Relaxed structures: Im-3m Ra(100) on Fm-3m Cu(100)

1 cell of Ra(100) on 4 of Cu(100), with [010] along [011]; the film is strained by −2.9% and −2.9% in the plane and +2.3% along its normal. The learned potential PET-MAD placed the film on the substrate, for up to three pairs of terminations. DFT then relaxed up to 6 Å on each side of the interface, with the rest of the substrate held and the rest of the film rigid, and the same atoms of each slab alone.

The interface (Cu28Ra5), relaxed in r2SCAN+rVV10:
33
Lattice="5.0479 0 0 0 5.0479 0 0 0 38.4" pbc="T T F"
Cu 0 2.523 6.518
Cu 2.524 2.523 6.518
Cu 0 5.047 6.518
Cu 2.524 5.047 6.518
Cu 1.261 1.261 8.236
Cu 3.785 1.261 8.236
Cu 1.261 3.784 8.236
Cu 3.785 3.784 8.236
Cu 0.001 0.001 10.014
Cu 2.525 0.001 10.014
Cu 0.001 2.525 10.014
Cu 2.525 2.525 10.014
Cu 1.262 1.262 11.768
Cu 3.786 1.262 11.768
Cu 1.262 3.786 11.768
Cu 3.786 3.786 11.768
Cu 0 0 13.535
Cu 2.524 0 13.546
Cu 0 2.524 13.546
Cu 2.524 2.524 13.563
Cu 1.241 1.241 15.336
Cu 3.807 1.241 15.336
Cu 1.241 3.807 15.336
Cu 3.807 3.807 15.336
Cu 2.523 2.523 16.939
Cu 2.523 0.001 17.129
Cu 0 2.525 17.129
Cu -0.001 0.001 17.202
Ra 2.53 2.541 19.819
Ra 0.01 0.017 23.151
Ra 2.534 2.542 25.888
Ra 0.008 0.027 28.614
Ra 2.537 2.56 31.596

The strained slab of Im-3m Ra(100) alone (Ra5), relaxed in r2SCAN+rVV10:
5
Lattice="5.0479 0 0 0 5.0479 0 0 0 25.6" pbc="T T F"
Ra 2.533 2.547 7.138
Ra 0.008 0.019 10.101
Ra 2.532 2.537 12.814
Ra 0.006 0.022 15.541
Ra 2.535 2.555 18.522
